Relaxed surfaces of RaPd5 (Pnma)

Miller indices refer to the conventional cell with roughly a = 13.8 Å, b = 5.3 Å, c = 6.9 Å. A slab's termination, or an adsorbate's site, needn't be the most stable one. Unless it was free, the lattice is the bulk crystal's, which may come from another functional.

A (411) slab (80 Pd and 16 Ra atoms), relaxed in r2SCAN:
96
Lattice="8.7254 0 0 -4.5407 21.7352 0 0 0 25.8654" pbc="T T F"
Pd 4.463 2.095 8.084
Pd -0.411 5.219 8.327
Pd 0.518 0.107 8.366
Pd 3.146 12.535 8.408
Pd -1.921 15.524 8.374
Pd 1.555 18.401 8.405
Ra -0.692 20.598 8.367
Pd 0.157 2.689 8.697
Pd -0.487 7.802 8.744
Pd -0.965 10.455 8.684
Ra 2.85 4.669 8.832
Ra 2.676 9.234 8.87
Pd 6.745 0.917 8.975
Ra 1.428 15.033 9.023
Pd 6.435 3.604 9.188
Pd -1.218 13.055 9.197
Pd 6.033 6.236 9.294
Pd 5.369 11.359 9.462
Pd 2.374 1.492 9.644
Pd 5.004 14.046 9.639
Pd 3.122 20.16 9.587
Pd -0.561 17.358 9.665
Pd 6.081 8.856 9.915
Pd 1.01 11.755 9.871
Pd 4.942 1.97 10.714
Pd -3.253 20.819 10.654
Pd -0.034 9.305 10.92
Ra 4.863 17.439 10.856
Pd 3.377 12.425 11.003
Pd -1.607 15.128 10.953
Pd 1.519 18.49 11.001
Pd 1.072 21.146 11.006
Pd 4.924 4.581 11.184
Pd 4.442 7.214 11.189
Ra -0.49 5.889 11.553
Pd 4.236 9.879 11.593
Pd -1.047 19.372 11.555
Ra 8.251 1.612 11.692
Pd 2.761 2.989 11.929
Pd 3.305 0.328 11.972
Pd 2.165 8.135 12.203
Pd 1.727 10.799 12.279
Ra -1.692 11.812 12.255
Pd 4.876 14.185 12.315
Pd -0.087 16.863 12.273
Pd 3.355 19.977 12.321
Pd 6.475 8.427 12.516
Pd 2.847 5.594 12.555
Pd 2.251 17.591 13.35
Pd -2.847 20.424 13.31
Pd 5.371 6.042 13.545
Pd 0.087 9.155 13.593
Pd 3.849 11.834 13.55
Ra 1.692 14.207 13.61
Pd -1.727 15.219 13.586
Pd -2.165 17.884 13.662
Pd 1.779 1.295 13.936
Pd 1.236 3.956 13.894
Ra 5.015 2.671 14.173
Pd 1.047 6.647 14.31
Pd 4.49 16.14 14.272
Ra 0.49 20.129 14.312
Pd 4.284 18.805 14.676
Pd 3.801 21.438 14.681
Pd 7.654 4.873 14.859
Pd -1.519 7.528 14.865
Pd 1.607 10.891 14.912
Pd 5.349 13.593 14.862
Pd 0.034 16.714 14.945
Ra 3.863 8.579 15.009
Pd -0.402 2.314 15.152
Pd 3.253 5.2 15.212
Pd -1.01 14.264 15.994
Pd 2.644 17.163 15.95
Pd 2.167 2.792 16.222
Pd 0.561 8.66 16.201
Pd 3.722 11.973 16.226
Pd 5.603 5.859 16.279
Pd 3.356 14.66 16.404
Pd 2.693 19.783 16.571
Pd 6.831 0.679 16.678
Pd 1.218 12.964 16.669
Ra -1.428 10.985 16.842
Pd 6.521 3.367 16.891
Ra -2.676 16.785 16.995
Ra -2.85 21.349 17.034
Pd 0.487 18.217 17.122
Pd 4.383 1.594 17.168
Pd 0.965 15.563 17.181
Pd 4.022 4.176 17.499
Ra 0.692 5.421 17.498
Pd -1.555 7.618 17.461
Pd 1.921 10.495 17.492
Pd 5.58 13.484 17.458
Pd 0.411 20.799 17.539
Pd 0.077 2.189 17.782

A (122) slab (100 Pd and 20 Ra atoms), relaxed in r2SCAN:
120
Lattice="8.7254 0 0 3.2275 27.7808 0 0 0 25.9323" pbc="T T F"
Ra 3.812 4.783 8.197
Pd 4.462 14.934 8.325
Ra 2.96 11.424 8.355
Pd 2.039 16.086 8.415
Pd 8.256 27.285 8.404
Pd 2.97 1.181 8.474
Pd 6.495 16.63 8.483
Pd 10.253 20.191 8.61
Pd 8.871 17.892 8.701
Pd 3.697 21.899 8.783
Pd 9.909 22.924 8.798
Pd 7.33 4.047 8.927
Pd 2.19 7.817 8.942
Pd 5.443 2.075 8.957
Pd 5.548 23.823 8.952
Pd 1.084 3.004 9.089
Pd 0.717 5.634 9.217
Pd 8.085 24.795 9.199
Pd 4.542 8.944 9.343
Pd 6.55 10.874 9.349
Ra 8.08 14.125 9.322
Pd 8.932 9.692 9.383
Ra 7.172 21.145 9.423
Pd 5.982 26.483 9.588
Ra 3.793 18.308 9.782
Ra 11.517 25.427 9.942
Pd 5.035 12.954 10.086
Pd 2.824 14.508 10.362
Pd 1.288 0.751 10.492
Pd 7.642 1.93 10.519
Pd 3.281 2.626 10.678
Pd 7.107 5.995 10.732
Pd 5.333 15.622 10.794
Pd 7.188 17.641 10.797
Pd 6.774 8.669 10.861
Pd 9.686 16.479 10.908
Pd 10.882 21.45 10.885
Pd 5.655 3.784 10.98
Pd 9.3 7.57 11.027
Pd 2.394 9.589 11
Pd 9.306 19.26 11.006
Pd 4.458 22.734 11.158
Pd 8.846 23.288 11.254
Pd 4.943 10.632 11.431
Pd 6.533 24.548 11.375
Ra 8.183 27.725 11.565
Pd 2.761 12.216 11.668
Ra 3.93 6.876 11.877
Ra 0.602 4.169 12.237
Pd 4.948 26.528 12.181
Ra 8.302 11.046 12.381
Pd 9.923 14.265 12.431
Pd 8.394 0.417 12.548
Pd 7.563 15.513 12.467
Pd 3.214 16.106 12.517
Pd 7.095 19.504 12.681
Pd 6.689 22.268 12.803
Pd 5.566 17.332 12.865
Pd 9.201 21.17 12.867
Pd 11.056 23.179 12.938
Pd 2.21 1.408 12.994
Pd 6.577 2.319 13.129
Pd 4.065 3.418 13.066
Pd 7.7 7.255 13.068
Pd 6.172 5.083 13.251
Pd 1.327 8.481 13.416
Pd 4.872 24.17 13.385
Pd 5.703 9.074 13.465
Pd 3.344 10.322 13.502
Ra 4.964 13.541 13.551
Ra 3.939 20.418 13.695
Pd 11.546 25.84 13.751
Ra 9.336 17.711 14.056
Pd 1.779 12.371 14.265
Ra 8.311 24.643 14.367
Pd 8.323 13.955 14.501
Pd 6.733 0.039 14.558
Pd 4.42 1.299 14.678
Pd 8.808 1.853 14.775
Pd 3.961 5.327 14.926
Pd 2.147 14.998 14.933
Pd 3.966 17.017 14.906
Pd 2.384 3.138 15.048
Pd 3.58 8.109 15.025
Pd 7.611 20.803 14.952
Pd 6.078 6.946 15.135
Pd 7.933 8.965 15.138
Pd 6.492 15.918 15.071
Pd 6.159 18.592 15.2
Pd 9.985 21.961 15.254
Pd 5.624 22.657 15.413
Pd 3.253 23.836 15.441
Pd 1.717 10.079 15.571
Pd 8.231 11.633 15.846
Ra 4.976 26.941 15.991
Ra 0.747 6.279 16.151
Pd 10.512 25.885 16.345
Ra 6.094 3.443 16.509
Pd 4.334 14.895 16.55
Ra 5.187 10.462 16.61
Pd 6.716 13.713 16.583
Pd 8.724 15.643 16.59
Pd 3.823 18.953 16.715
Pd 8.409 27.573 16.734
Pd 3.456 21.583 16.843
Pd 7.718 0.765 16.98
Pd 2.35 16.77 16.99
Pd 5.936 20.54 17.006
Pd 7.823 22.512 16.975
Pd 3.357 1.663 17.134
Pd 0.844 2.689 17.149
Pd 4.396 6.695 17.231
Pd 3.013 4.396 17.322
Pd 6.771 7.958 17.45
Pd 2.502 8.501 17.518
Pd 10.296 23.406 17.459
Pd 8.237 25.083 17.528
Pd 8.804 9.653 17.607
Ra 1.581 13.163 17.577
Ra 9.454 19.805 17.735
